Relaxed point defects in HgCdTeS (R3m)

Each is one defect in a periodic cell, named by the atoms that it adds and removes. Nearby atoms may have rearranged, and its site needn't be the most stable one. Unless it was free, the lattice is the bulk crystal's, which may come from another functional.

One interstitial Ni atom (Cd12Hg12NiS12Te12, charge +3, atomic moments summing to 0.9 μB), relaxed in r2SCAN+rVV10:
49
Lattice="-8.7535 2.5269 -7.1701 -2.1884 -8.8442 -7.1701 -10.9419 1.2635 7.1701" pbc="T T T"
S -10.902 -6.287 -11.75
Cd -10.901 -3.751 -11.175
Te -4.361 -7.637 -8.387
Te -8.791 0.051 -8.385
Te -10.911 -3.782 -8.319
Te -6.591 -3.806 -8.327
Te -15.256 -3.74 -8.29
Hg -13.113 -5.101 -7.189
Hg -8.78 -5.068 -7.103
Hg -21.768 -4.984 -7.109
Hg -17.456 -5.008 -7.149
Hg -4.452 -5.023 -7.089
Hg -6.572 -1.349 -7.089
Hg -10.994 -1.413 -6.998
Hg -15.411 -1.322 -7.005
S -13.116 -5.055 -4.646
S -8.767 -5.057 -4.582
S -4.373 -5.066 -4.574
S -17.472 -5.026 -4.611
S -19.656 -1.242 -4.613
S -6.578 -1.244 -4.575
S -10.926 -1.255 -4.512
S -15.266 -1.231 -4.521
S -13.119 2.544 -4.518
Cd -15.295 -6.339 -4.14
Cd -4.356 -2.508 -4.116
Cd -10.965 -6.329 -4.011
Cd -6.587 -6.285 -3.956
Cd -8.739 -2.553 -3.956
Cd -17.48 -2.508 -4.003
Cd -10.899 1.294 -3.96
Cd -6.517 1.29 -4.004
Cd -13.116 -2.569 -3.942
Cd -15.349 1.3 -3.943
Te -4.33 -2.5 -1.189
Te -6.553 1.288 -1.151
Te -10.882 -6.283 -1.147
Te -13.127 -2.654 -1.113
Te -8.674 -2.5 -1.121
Te -10.984 1.239 -1.136
Te -15.426 1.329 -1.112
Ni -2.202 -1.269 -0.687
Hg -13.254 -0.072 -0.16
Hg -10.874 -3.768 0.019
Hg -8.79 0.033 -0.017
Hg -4.545 0.024 0.167
S -13.138 0 2.423
S -8.751 0.016 2.526
Cd -10.955 -1.229 3.029

One interstitial Ni atom (Cd23Hg23NiS23Te23), relaxed in r2SCAN+rVV10:
93
Lattice="0 2.5269 14.3403 13.1303 -2.5269 7.1701 10.9419 11.3712 0" pbc="T T T"
S 6.566 3.775 2.537
S 4.392 -0.012 2.569
S 8.737 7.54 2.628
S 10.962 11.382 2.606
Cd 4.376 2.522 3.178
Cd 8.754 2.525 3.207
Cd 6.554 6.273 3.246
Cd 10.934 6.282 3.232
Cd 13.148 10.119 3.238
Te 10.93 -1.25 5.908
Te 8.797 2.502 6.038
Te 13.147 2.491 6.027
Te 4.397 2.551 6.01
Te 15.391 6.308 6.038
Te 8.771 10.086 5.954
Te 17.578 10.095 6.045
Te 6.574 6.282 6.068
Te 10.989 6.286 6.052
Te 13.166 10.106 6.056
Hg 2.211 1.28 7.135
Hg 6.569 1.263 7.142
Hg 15.392 1.275 7.131
Hg 10.943 8.832 7.12
Hg 13.134 -2.497 7.231
Hg 10.978 1.242 7.227
Hg 8.789 5.031 7.172
Hg 13.213 5.021 7.151
Hg 4.356 5.056 7.208
Hg 15.373 8.841 7.16
Hg 17.585 5.078 7.255
Hg 19.714 8.824 7.264
S 2.174 1.264 9.69
S 6.538 1.275 9.703
S 15.33 1.27 9.696
S 13.13 5.048 9.714
S 8.743 5.062 9.733
S 10.927 8.835 9.679
S 15.306 8.841 9.719
S 10.938 1.249 9.751
S 4.339 5.049 9.753
S 17.517 5.057 9.771
S 19.66 8.856 9.8
Cd 10.911 11.374 10.25
Cd 13.114 7.58 10.344
Cd 21.879 7.576 10.263
Cd 15.301 11.372 10.345
Cd 8.718 0.025 10.375
Cd 13.159 0.017 10.382
Cd 2.149 3.769 10.381
Cd 6.549 3.799 10.35
Cd 10.936 3.797 10.355
Cd 15.313 3.783 10.369
Cd 8.742 7.601 10.358
Cd 17.472 7.59 10.418
Te 10.959 11.391 13.081
Te 8.716 0.032 13.194
Te 13.15 0.032 13.2
Te 2.171 3.782 13.224
Te 6.537 3.832 13.185
Te 10.938 3.807 13.187
Te 15.34 3.829 13.2
Te 13.109 7.631 13.184
Te 17.517 7.588 13.234
Te 8.777 7.672 13.204
Te 15.247 11.4 13.18
Hg 21.867 10.091 14.198
Hg 8.722 2.572 14.313
Hg 13.145 2.571 14.318
Hg 10.93 6.33 14.317
Hg 19.734 6.307 14.303
Hg 6.617 6.359 14.321
Hg 15.282 6.366 14.33
Hg 17.436 10.147 14.285
Hg 4.381 2.541 14.36
Hg 8.764 10.15 14.434
Hg 13.095 10.124 14.418
S 17.477 10.114 16.847
S 21.864 10.099 16.773
S 8.742 2.534 16.863
S 13.119 2.526 16.871
S 10.933 6.307 16.874
S 15.291 6.318 16.888
S 19.679 6.307 16.857
S 13.109 10.11 16.938
Cd 10.929 1.236 17.418
Cd 19.683 8.852 17.404
Cd 6.59 1.247 17.543
Cd 13.113 5.046 17.537
Cd 17.486 5.062 17.524
Cd 15.316 8.839 17.543
Te 19.699 8.855 20.234
Te 17.549 5.106 20.36
Ni 21.902 10.12 20.768
